Relaxed structures from a DFT study of these cases:
- an O vacancy with 2 N in place of 2 O beside it near the interface of amorphous HfO2 on amorphous InGaZn4O7
- an O vacancy near the interface of amorphous HfO2 on amorphous InGaZn4O7

They can include metastable forms and reference structures, such as a clean host or a free molecule. Learned potentials proposed many of the starting structures, and made any amorphous part.

A periodic cell (Ga11Hf40In11N2O154Zn44, charge +4), relaxed in r2SCAN:
262
Lattice="11 0 0 0 11 0 0 0 26.5684" pbc="T T T"
O 4.37 8.619 0.161
O 10.977 7.16 0.547
O 2.943 6.497 0.653
O 9.707 9.501 0.842
In 1.396 2.559 0.886
O 6.761 8.934 0.941
Zn 7.353 7.079 1.111
O 1.902 10.022 1.125
Zn 0.05 10.837 1.154
O 6.168 5.539 1.298
Zn 5.899 1.796 1.419
O 1.266 4.514 1.497
Zn 2.878 8.365 1.482
In 7.955 10.488 1.605
O 5.212 10.961 1.566
Zn 4.412 5.986 1.966
Zn 3.351 0.086 2.117
O 10.821 1.57 2.094
Zn 10.133 7.878 2.179
O 7.782 1.427 2.279
O 2.584 1.832 2.469
O 5.355 3.237 2.546
Zn 5.538 9.09 2.543
O 8.869 4.114 2.695
Zn 6.89 4.356 2.696
Ga 9.246 2.351 2.827
O 8.403 7.231 2.811
O 4.202 7.783 2.897
Zn 1.468 5.17 3.257
O 3.452 5.382 3.598
O 7.023 9.926 3.618
In 3.719 3.173 3.739
O 0.075 6.474 3.686
Zn 0.962 1.812 3.753
O 10.229 9.153 3.916
O 3.915 10.568 3.993
In 9.023 5.675 4.154
Zn 5.727 0.165 4.419
O 1.703 3.483 4.453
Zn 8.174 8.632 4.467
O 9.889 1.855 4.559
O 7.066 4.851 4.629
Ga 3.563 7.007 4.619
O 2.145 8.35 4.553
Zn 10.079 10.919 4.725
Ga 0.366 7.931 4.788
O 5.027 2.011 5.043
O 1.215 0.27 5.105
Ga 2.693 10.014 5.185
Zn 6.362 3.32 5.476
O 8.242 7.166 5.736
O 4.992 7.349 5.771
Zn 0.992 4.632 5.898
O 10.005 4.925 5.927
Zn 9.504 3.024 6.147
O 2.326 6.056 6.126
Zn 6.499 6.116 6.076
O 8.849 10.38 6.131
O 5.926 10.757 6.458
O 0.075 7.919 6.613
Ga 1.153 1.315 6.654
Zn 4.653 1.306 6.798
O 7.714 2.371 6.791
O 5.376 4.467 6.879
Zn 5.27 8.906 6.874
O 3.186 9.46 6.929
Ga 7.617 0.453 6.959
O 0.4 2.94 6.96
Zn 3.709 5.295 7.279
O 2.83 1.114 7.4
In 9.453 6.509 7.392
Zn 10.121 9.536 7.355
Zn 1.938 7.662 7.491
O 0.153 0.197 7.761
O 7.642 5.495 8.102
In 6.569 3.624 8.449
Ga 2.569 10.478 8.503
O 5.196 1.989 8.578
O 3.439 6.832 8.568
Zn 0.635 3.895 8.697
O 6.157 8.273 8.718
O 7.618 0.171 8.772
O 2.591 4.115 8.833
O 9.365 8.367 8.769
O 10.712 5.588 8.861
O 1.524 9.001 9.014
Zn 3.276 2.337 9.206
Ga 0.172 0.967 9.446
Zn 5.722 0.393 9.544
Zn 4.304 8.327 9.476
O 4.104 10.268 9.676
O 1.975 0.816 9.826
In 6.813 6.412 9.769
O 10.648 2.659 9.862
In 7.731 9.28 9.883
O 5.385 4.884 10.078
In 3.339 5.548 10.227
In 10.912 8.906 10.306
O 9.994 10.983 10.429
Zn 8.167 1.22 10.49
O 7.314 2.988 10.487
Ga 10.354 5.799 10.634
O 3.894 2.179 11.143
O 8.533 5.891 11.056
O 6.841 10.826 11.133
O 0.574 7.062 11.243
O 3.753 7.477 11.245
Zn 5.499 3.295 11.366
O 6.671 7.753 11.415
O 9.14 8.803 11.495
In 3.257 0.134 11.585
Zn 10.502 2.34 11.776
Zn 8.261 4.113 11.776
Zn 2.212 8.326 12.03
O 1.466 10.055 12.011
N 10.499 4.354 12.091
O 2.693 4.923 12.096
Zn 9.427 10.544 12.309
Zn 2.561 2.924 12.384
Ga 5.137 7.934 12.411
O 8.924 1.447 12.544
Zn 8.296 7.468 12.629
O 4.584 9.672 12.746
O 0.948 1.887 12.936
Zn 1.255 6.031 12.908
Zn 6.304 10.609 12.975
O 5.202 3.875 13.208
N 0.12 4.511 13.161
O 3.517 0.933 13.615
O 6.314 1.44 13.718
O 8.055 4.019 13.714
Zn 3.743 5.192 13.819
O 5.385 6.784 13.84
O 1.633 7.663 13.766
Zn 0.939 10.918 13.777
Ga 7.987 2.167 13.997
O 10.083 9.923 13.994
O 9.355 6.694 14.102
O 7.305 9.078 14.094
Zn 6.361 4.997 14.275
O 2.809 3.356 14.363
Zn 10.712 8.082 14.372
Hf 4.649 2.326 14.604
Zn 3.793 10.427 14.759
Hf 0.852 2.829 14.896
O 1.882 9.866 15.244
Hf 8.559 10.168 15.402
O 0.59 1.012 15.511
O 8.433 1.174 15.54
Hf 9.073 5.229 15.53
O 2.997 5.931 15.478
O 4.29 8.714 15.452
Hf 6.074 7.927 15.576
O 10.12 3.493 15.662
O 7.161 6.12 15.747
Hf 2.369 7.854 15.727
O 4.979 4.023 15.929
O 4.896 0.926 16.094
O 0.436 7.441 16.153
O 7.744 3.803 16.343
O 9.912 9.484 16.593
O 6.855 9.632 16.551
O 1.668 3.422 16.732
Hf 3.243 4.632 17.029
Hf 1.02 10.592 17.029
O 5.244 6.895 17.229
Hf 8.85 2.341 17.352
O 9.528 5.942 17.389
Hf 6.431 4.946 17.505
Hf 5.91 0.187 17.602
O 2.467 8.823 17.569
Hf 10.353 7.772 17.82
O 2.139 0.897 17.902
O 10.443 0.938 17.954
O 7.791 0.705 18.301
O 2.786 6.184 18.251
O 4.779 4.272 18.439
Hf 0.973 2.387 18.484
O 10.169 3.445 18.452
Hf 4.007 7.857 18.555
O 7.586 3.376 18.719
O 0.19 9.56 18.737
O 4.847 9.888 18.652
O 8.693 8.642 18.757
O 7.391 6.014 18.927
O 5.263 1.555 19.163
O 2.311 3.829 19.181
Hf 9.026 4.887 19.445
O 0.476 7.11 19.412
Hf 9.449 10.579 19.459
O 5.562 7.616 19.896
Hf 4.161 3.256 20.103
Hf 1.787 5.643 20.128
Hf 7.623 7.785 20.25
O 2.467 10.419 20.267
O 2.936 7.596 20.433
Hf 4.413 10.962 20.379
O 9.091 1.329 20.532
O 0.844 1.981 20.473
Hf 7.199 2.093 20.507
Hf 1.16 8.87 20.467
O 10.897 4.727 20.662
O 8.964 6.47 20.879
O 10.901 10.45 21.018
O 6.327 0.338 21.146
O 5.852 3.546 21.073
O 8.516 3.791 21.06
O 8.51 9.574 21.073
O 3.497 1.601 21.214
O 3.515 4.963 21.158
Hf 10.274 2.737 21.52
Hf 4.745 7.512 21.762
Hf 1.705 0.626 21.876
O 4.631 9.583 21.882
O 10.86 7.992 22.058
O 6.746 8.166 22.171
O 1.4 6.004 22.269
Hf 10.19 5.914 22.454
O 1.777 9.542 22.485
O 5.817 5.983 22.603
O 7.405 2.268 22.688
O 10.902 1.213 22.838
Hf 9.859 9.858 22.775
Hf 6.46 10.169 22.807
O 1.86 3.2 23.006
Hf 6.633 4.143 22.951
O 10.383 3.929 23.179
Hf 2.993 4.736 23.155
O 3.505 7.215 23.329
O 8.321 5.542 23.429
Hf 1.474 7.804 23.464
O 8.265 10.882 23.499
O 4.679 3.587 23.65
O 8.837 8.333 23.804
O 2.282 0.784 23.9
Hf 7.135 7.137 24.103
O 5.669 0.526 24.181
Hf 0.571 2.412 24.494
O 10.944 6.706 24.484
O 5.944 8.851 24.512
O 0.012 9.575 24.547
Hf 7.713 1.519 24.66
Hf 4.06 1.948 24.833
O 7.296 3.637 24.926
Zn 9.227 4.137 24.901
O 2.485 5.635 24.905
O 9.545 2.055 24.97
O 5.629 6.126 25.228
O 2.238 8.454 25.224
Hf 3.926 7.156 25.464
Hf 1.93 10.447 25.462
O 2.426 2.835 25.636
Hf 9.879 8.134 25.627
O 0.03 4.047 25.76
O 3.751 0.158 25.906
O 8.218 7.046 25.909
O 0.709 0.929 26.138
Hf 5.565 10.156 26.114
Zn 5.974 4.42 26.226
O 7.297 0.321 26.274
O 5.264 2.574 26.271
Hf 1.095 5.653 26.416

A periodic cell (Ga11Hf40In11N2O154Zn44, charge +4), relaxed in r2SCAN:
262
Lattice="11 0 0 0 11 0 0 0 26.5684" pbc="T T T"
O 4.37 8.544 0.189
O 10.931 7.082 0.531
O 2.946 6.419 0.658
O 9.713 9.466 0.831
In 1.441 2.482 0.862
O 6.721 8.942 1.002
Zn 7.322 7.096 1.133
Zn 0.157 10.751 1.066
O 6.169 5.527 1.303
Zn 5.892 1.777 1.483
O 1.247 4.444 1.503
Zn 2.85 8.318 1.5
O 1.863 9.928 1.468
O 5.147 10.968 1.536
In 7.987 10.479 1.585
O 10.841 1.539 2.015
Zn 4.427 5.99 1.998
Zn 3.298 0.035 2.186
O 7.81 1.439 2.213
Zn 10.169 7.905 2.177
O 2.615 1.841 2.481
O 5.385 3.239 2.597
Zn 5.509 9.142 2.62
Ga 9.284 2.367 2.747
O 8.88 4.132 2.668
Zn 6.911 4.362 2.706
O 8.418 7.262 2.788
O 4.22 7.773 2.916
Zn 1.467 5.176 3.238
O 3.448 5.395 3.616
O 7.037 9.992 3.613
Zn 0.963 1.837 3.717
O 0.108 6.535 3.65
In 3.717 3.197 3.76
O 10.226 9.198 3.913
O 3.994 10.567 4.028
In 9.039 5.714 4.121
Zn 8.19 8.683 4.424
Zn 5.771 0.232 4.471
O 9.928 1.91 4.495
O 1.698 3.507 4.455
O 7.078 4.909 4.618
Ga 3.571 7.032 4.642
O 2.175 8.394 4.588
Zn 10.105 10.975 4.688
Ga 0.392 7.992 4.767
O 1.259 0.33 5.112
O 5.032 2.07 5.069
Ga 2.725 10.062 5.196
Zn 6.362 3.392 5.489
O 8.245 7.229 5.688
O 5.004 7.409 5.779
Zn 1.012 4.692 5.893
O 10.023 4.993 5.881
Zn 9.536 3.088 6.093
O 2.345 6.108 6.145
Zn 6.508 6.18 6.074
O 8.883 10.507 6.119
O 5.966 10.85 6.48
Ga 1.188 1.398 6.648
O 0.091 8.012 6.593
Zn 4.681 1.381 6.834
O 7.744 2.479 6.769
O 5.382 4.541 6.889
Zn 5.277 8.986 6.873
O 3.23 9.553 6.942
Ga 7.653 0.566 6.961
O 0.412 3.016 6.956
Zn 3.722 5.368 7.324
In 9.448 6.619 7.33
Zn 10.156 9.651 7.317
O 2.855 1.217 7.433
Zn 1.944 7.738 7.502
O 0.212 0.29 7.781
O 7.623 5.622 8.06
In 6.614 3.736 8.46
Ga 2.599 10.578 8.51
O 5.223 2.122 8.591
O 3.435 6.904 8.603
Zn 0.621 3.993 8.697
O 6.132 8.398 8.669
O 9.329 8.492 8.703
O 7.659 0.342 8.774
O 10.72 5.711 8.75
O 2.583 4.195 8.889
O 1.557 9.104 8.999
Zn 3.308 2.432 9.25
Ga 0.226 1.089 9.465
Zn 4.28 8.42 9.498
Zn 5.729 0.562 9.597
In 6.762 6.555 9.72
O 4.135 10.365 9.687
In 7.692 9.448 9.826
O 2.017 0.912 9.877
O 10.648 2.756 9.865
O 5.377 4.994 10.108
In 10.861 9.047 10.198
In 3.325 5.628 10.281
O 10.052 0.08 10.398
Zn 8.26 1.397 10.497
O 7.414 3.188 10.512
Ga 10.302 5.977 10.498
O 8.476 6.17 10.988
O 6.868 0.041 11.116
O 0.498 7.267 11.129
O 4.004 2.221 11.174
O 3.717 7.551 11.286
O 6.584 7.971 11.317
Zn 5.606 3.39 11.383
O 9.081 9.021 11.427
In 3.275 0.166 11.606
Zn 10.64 2.764 11.838
Zn 8.492 4.349 11.757
N 10.515 4.693 11.898
Zn 2.048 8.239 12.021
O 1.52 10.08 12.101
O 2.597 4.975 12.153
Zn 9.531 10.712 12.287
Zn 2.682 2.985 12.38
Ga 5.116 8.058 12.413
O 9.105 1.622 12.523
Zn 8.193 7.751 12.53
Zn 0.851 5.729 12.792
O 4.601 9.797 12.755
Zn 6.36 10.726 12.937
O 1.023 2.078 12.963
O 5.198 3.959 13.226
O 3.481 0.985 13.684
O 6.403 1.565 13.699
O 8.156 4.081 13.684
O 1.545 7.323 13.697
Zn 3.741 5.277 13.781
O 5.513 6.842 13.766
Zn 0.985 10.998 13.792
Ga 8.102 2.225 13.983
Zn 6.507 5.09 14.036
O 7.256 9.297 13.967
O 10.124 9.963 13.965
N 9.091 7.045 14.16
Zn 10.851 8.174 14.236
O 2.94 3.422 14.427
Hf 4.745 2.319 14.623
Zn 3.861 10.377 14.701
Hf 1.085 2.845 14.94
O 10.763 4.289 14.935
O 1.873 9.791 15.18
O 8.687 7.651 15.359
O 4.319 8.628 15.374
Hf 8.578 10.066 15.375
O 8.515 1.13 15.524
O 3.159 5.914 15.535
O 0.598 1.041 15.566
Hf 9.214 5.339 15.591
Hf 6.126 7.816 15.603
Hf 2.381 7.787 15.654
O 7.06 5.871 15.759
O 4.952 0.811 16.044
O 5.081 3.798 16.079
O 0.412 7.38 16.052
O 8.189 3.723 16.333
O 6.863 9.55 16.547
O 10.037 9.562 16.621
O 1.78 3.341 16.816
Hf 1.016 10.521 16.991
Hf 3.341 4.577 17.056
O 5.267 6.883 17.227
Hf 8.835 2.102 17.45
Hf 6.53 4.736 17.472
O 9.649 5.872 17.508
O 2.444 8.696 17.505
Hf 5.886 0.07 17.591
Hf 10.396 7.751 17.761
O 2.137 0.78 17.962
O 10.457 0.848 18.015
O 7.78 0.517 18.335
O 10.194 3.346 18.34
O 2.818 6.09 18.301
Hf 1.003 2.305 18.508
O 4.834 4.277 18.505
Hf 4.01 7.77 18.538
O 7.538 3.208 18.655
O 8.711 8.535 18.71
O 4.782 9.818 18.654
O 0.228 9.484 18.765
O 7.424 5.888 18.899
O 5.282 1.478 19.161
O 2.327 3.742 19.256
Hf 9.11 4.832 19.402
O 0.496 7.046 19.39
Hf 9.465 10.469 19.474
O 5.571 7.539 19.878
Hf 4.186 3.222 20.117
Hf 1.786 5.567 20.148
Hf 7.636 7.69 20.221
O 2.462 10.296 20.412
Hf 4.405 10.906 20.386
O 9.089 1.226 20.521
O 0.802 1.916 20.479
Hf 7.198 2.006 20.528
O 2.919 7.546 20.46
Hf 1.138 8.768 20.455
O 10.902 4.647 20.635
O 8.536 3.682 20.946
O 8.977 6.395 20.895
O 8.565 9.439 21.033
O 5.866 3.454 21.126
O 10.94 10.364 21.071
O 6.297 0.276 21.193
O 3.473 1.554 21.156
O 3.547 4.941 21.186
Hf 10.244 2.685 21.535
Hf 4.746 7.415 21.738
Hf 1.681 0.616 21.855
O 4.604 9.499 21.88
O 10.974 7.96 22.064
O 6.731 8.113 22.163
O 1.387 5.923 22.267
Hf 10.151 5.879 22.516
O 5.832 5.906 22.594
O 7.488 2.238 22.694
Hf 9.835 9.758 22.781
O 10.888 1.175 22.862
O 1.751 3.233 22.922
O 1.766 9.648 22.916
Hf 6.358 10.102 22.865
Hf 6.572 4.05 23.018
O 10.316 3.902 23.173
Hf 2.963 4.674 23.163
O 3.531 7.183 23.335
O 8.275 5.431 23.485
Hf 1.508 7.66 23.513
O 8.217 10.761 23.477
O 4.633 3.498 23.662
O 8.878 8.141 23.706
O 2.361 0.964 23.789
Hf 7.104 7.074 24.076
O 5.653 0.517 24.203
Hf 0.565 2.426 24.481
O 10.925 6.647 24.471
O 5.921 8.797 24.538
O 10.831 9.578 24.626
Hf 7.752 1.42 24.657
Hf 4.053 1.89 24.899
Zn 9.171 4.066 24.927
O 2.411 5.662 24.86
O 9.56 1.997 25
O 7.239 3.507 24.978
Hf 1.863 10.396 25.008
O 5.593 6.032 25.206
O 2.18 8.386 25.284
Hf 3.918 7.109 25.491
O 2.403 2.89 25.602
Hf 9.845 8.074 25.644
O 10.986 4.028 25.747
O 3.649 0.016 25.794
O 8.136 7.075 25.906
O 0.814 0.835 26.027
Hf 5.504 10.117 26.162
O 7.284 0.247 26.254
Zn 5.944 4.366 26.273
O 5.175 2.549 26.373
Hf 1.082 5.595 26.44

A periodic cell (Ga11Hf40In11N2O154Zn44, charge +4), relaxed in HSE06:
262
Lattice="11 0 0 0 11 0 0 0 26.5684" pbc="T T T"
O 4.369 8.624 0.138
O 10.973 7.164 0.539
O 2.936 6.504 0.632
O 9.701 9.509 0.849
In 1.404 2.564 0.877
O 6.754 8.936 0.935
Zn 7.348 7.076 1.1
O 1.901 10.038 1.106
Zn 0.045 10.853 1.133
O 6.154 5.541 1.296
Zn 5.905 1.794 1.404
Zn 2.87 8.372 1.447
O 1.268 4.514 1.473
In 7.943 10.483 1.589
O 5.2 10.962 1.55
Zn 4.399 6.011 1.96
Zn 3.344 0.102 2.118
O 10.833 1.585 2.083
Zn 10.131 7.873 2.18
O 7.804 1.412 2.256
O 2.585 1.85 2.459
Zn 5.525 9.103 2.531
O 5.363 3.216 2.556
O 8.865 4.106 2.701
Zn 6.882 4.36 2.69
Ga 9.252 2.348 2.811
O 8.406 7.212 2.807
O 4.175 7.802 2.887
Zn 1.469 5.167 3.233
O 3.454 5.39 3.593
O 7.013 9.922 3.611
In 3.721 3.179 3.726
O 0.073 6.467 3.695
Zn 0.963 1.823 3.751
O 10.223 9.145 3.93
O 3.9 10.573 3.998
In 9.023 5.662 4.151
Zn 5.712 0.158 4.433
O 1.713 3.495 4.438
Zn 8.172 8.608 4.433
O 9.892 1.855 4.541
O 7.066 4.846 4.619
Ga 3.549 7.016 4.611
O 2.131 8.351 4.576
Zn 10.072 10.92 4.733
Ga 0.355 7.92 4.798
O 5.008 2.034 5.05
O 1.216 0.282 5.11
Ga 2.681 10.017 5.188
Zn 6.356 3.328 5.496
O 8.236 7.152 5.733
O 4.981 7.369 5.751
Zn 0.991 4.628 5.89
O 9.999 4.922 5.921
Zn 6.478 6.129 6.024
Zn 9.509 3.016 6.137
O 2.329 6.053 6.128
O 8.85 10.408 6.145
O 5.924 10.771 6.462
O 0.057 7.905 6.618
Ga 1.152 1.309 6.666
Zn 4.644 1.319 6.801
O 7.712 2.376 6.796
O 5.393 4.5 6.894
Zn 5.255 8.914 6.879
O 3.178 9.471 6.932
Ga 7.611 0.464 6.969
O 0.405 2.937 6.958
Zn 3.71 5.309 7.293
O 2.825 1.11 7.408
In 9.438 6.491 7.389
Zn 10.105 9.529 7.353
Zn 1.931 7.662 7.495
O 0.159 0.19 7.767
O 7.665 5.481 8.155
In 6.569 3.639 8.456
Ga 2.564 10.477 8.514
O 5.201 2.008 8.577
O 3.429 6.834 8.586
Zn 0.622 3.884 8.708
O 6.152 8.271 8.733
O 7.611 0.168 8.776
O 9.342 8.362 8.765
O 2.583 4.119 8.86
O 10.689 5.577 8.868
O 1.51 9.007 9.02
Zn 3.273 2.337 9.212
Zn 5.716 0.397 9.536
Ga 0.18 0.948 9.453
Zn 4.302 8.328 9.5
O 4.1 10.273 9.679
O 1.978 0.812 9.828
In 6.812 6.414 9.781
O 10.65 2.632 9.869
In 7.718 9.282 9.885
O 5.382 4.898 10.083
In 3.345 5.55 10.235
In 10.882 8.887 10.275
O 10.008 10.957 10.427
Zn 8.158 1.221 10.495
O 7.303 2.993 10.487
Ga 10.334 5.802 10.634
O 3.89 2.171 11.149
O 8.525 5.892 11.073
O 6.841 10.825 11.127
O 0.547 7.072 11.233
O 3.743 7.477 11.261
Zn 5.486 3.299 11.362
O 6.66 7.749 11.412
O 9.127 8.799 11.479
In 3.267 0.136 11.594
Zn 10.512 2.335 11.785
Zn 8.246 4.113 11.78
Zn 2.202 8.347 12.04
O 1.491 10.083 12.032
N 10.501 4.363 12.085
O 2.699 4.933 12.098
Zn 9.435 10.533 12.301
Zn 2.569 2.933 12.395
Ga 5.135 7.935 12.415
O 8.922 1.448 12.532
Zn 8.301 7.462 12.621
O 4.587 9.672 12.734
Zn 1.252 6.048 12.879
O 0.953 1.903 12.953
Zn 6.293 10.615 12.968
N 0.122 4.519 13.145
O 5.201 3.872 13.211
O 3.538 0.938 13.616
O 6.322 1.439 13.733
O 8.048 4.014 13.719
Zn 3.743 5.187 13.829
O 5.395 6.79 13.843
O 1.621 7.666 13.768
Zn 0.942 10.925 13.789
Ga 7.994 2.164 13.991
O 10.073 9.932 13.998
O 9.352 6.701 14.114
O 7.304 9.093 14.11
Zn 6.355 4.987 14.299
O 2.816 3.354 14.375
Zn 10.707 8.09 14.393
Hf 4.657 2.328 14.603
Zn 3.789 10.455 14.805
Hf 0.856 2.836 14.901
O 1.883 9.877 15.257
O 4.292 8.717 15.442
Hf 8.555 10.175 15.412
O 0.591 1.023 15.522
O 8.437 1.182 15.537
Hf 9.073 5.237 15.538
O 2.992 5.937 15.484
Hf 6.074 7.931 15.57
O 10.124 3.506 15.655
Hf 2.373 7.864 15.72
O 7.165 6.129 15.757
O 4.986 4.037 15.927
O 4.891 0.924 16.096
O 0.447 7.456 16.166
O 7.75 3.819 16.353
O 9.912 9.484 16.593
O 6.851 9.64 16.554
O 1.669 3.431 16.734
Hf 3.245 4.639 17.032
Hf 1.012 10.6 17.031
O 5.246 6.902 17.228
Hf 8.85 2.347 17.35
O 9.537 5.952 17.394
Hf 6.431 4.957 17.508
Hf 5.91 0.191 17.604
O 2.482 8.818 17.565
Hf 10.36 7.781 17.826
O 2.13 0.903 17.901
O 10.44 0.942 17.957
O 7.791 0.71 18.287
O 2.796 6.185 18.261
O 10.168 3.446 18.448
O 4.78 4.27 18.433
Hf 0.973 2.395 18.479
Hf 4.011 7.861 18.555
O 7.59 3.381 18.719
O 0.193 9.566 18.738
O 4.854 9.894 18.659
O 8.703 8.651 18.765
O 7.395 6.02 18.926
O 5.261 1.556 19.164
O 2.316 3.832 19.171
Hf 9.027 4.889 19.438
O 0.486 7.123 19.417
Hf 9.453 10.586 19.46
O 5.567 7.623 19.901
Hf 4.159 3.259 20.098
Hf 1.792 5.651 20.121
Hf 7.628 7.789 20.247
O 2.47 10.425 20.274
O 2.944 7.602 20.432
Hf 4.417 10.969 20.381
O 9.09 1.334 20.526
O 0.846 1.989 20.469
Hf 7.202 2.104 20.512
Hf 1.165 8.88 20.47
O 10.896 4.734 20.65
O 8.967 6.471 20.868
O 10.9 10.453 21.016
O 6.327 0.345 21.142
O 5.85 3.554 21.069
O 8.523 3.79 21.052
O 8.511 9.579 21.074
O 3.496 1.605 21.206
O 3.503 4.955 21.152
Hf 10.277 2.742 21.511
Hf 4.748 7.53 21.762
Hf 1.704 0.634 21.87
O 4.639 9.593 21.883
O 10.858 7.997 22.058
O 6.75 8.171 22.166
O 1.395 6.013 22.259
Hf 10.19 5.914 22.438
O 1.767 9.545 22.48
O 5.814 5.995 22.605
O 7.395 2.28 22.683
O 10.909 1.228 22.829
Hf 9.855 9.854 22.769
Hf 6.467 10.175 22.801
Hf 6.62 4.152 22.946
O 1.86 3.209 23.011
Hf 2.986 4.745 23.146
O 10.383 3.939 23.162
O 3.499 7.216 23.32
O 8.318 5.552 23.417
Hf 1.467 7.808 23.46
O 8.268 10.892 23.493
O 4.669 3.598 23.645
O 8.833 8.346 23.807
O 2.282 0.792 23.891
Hf 7.136 7.144 24.098
O 5.676 0.535 24.175
Hf 0.57 2.421 24.487
O 10.943 6.715 24.479
O 5.952 8.863 24.497
O 0.012 9.573 24.545
Hf 7.71 1.525 24.649
Hf 4.056 1.953 24.825
O 7.289 3.642 24.912
Zn 9.223 4.139 24.882
O 2.477 5.648 24.892
O 9.54 2.068 24.956
O 5.627 6.141 25.222
O 2.242 8.466 25.209
Hf 3.92 7.161 25.448
Hf 1.932 10.457 25.451
O 2.425 2.835 25.634
Hf 9.878 8.139 25.623
O 0.029 4.055 25.744
O 3.754 0.161 25.882
O 8.221 7.051 25.902
O 0.71 0.94 26.124
Hf 5.565 10.161 26.104
Zn 5.966 4.429 26.213
O 7.293 0.326 26.265
O 5.259 2.579 26.26
Hf 1.088 5.657 26.398
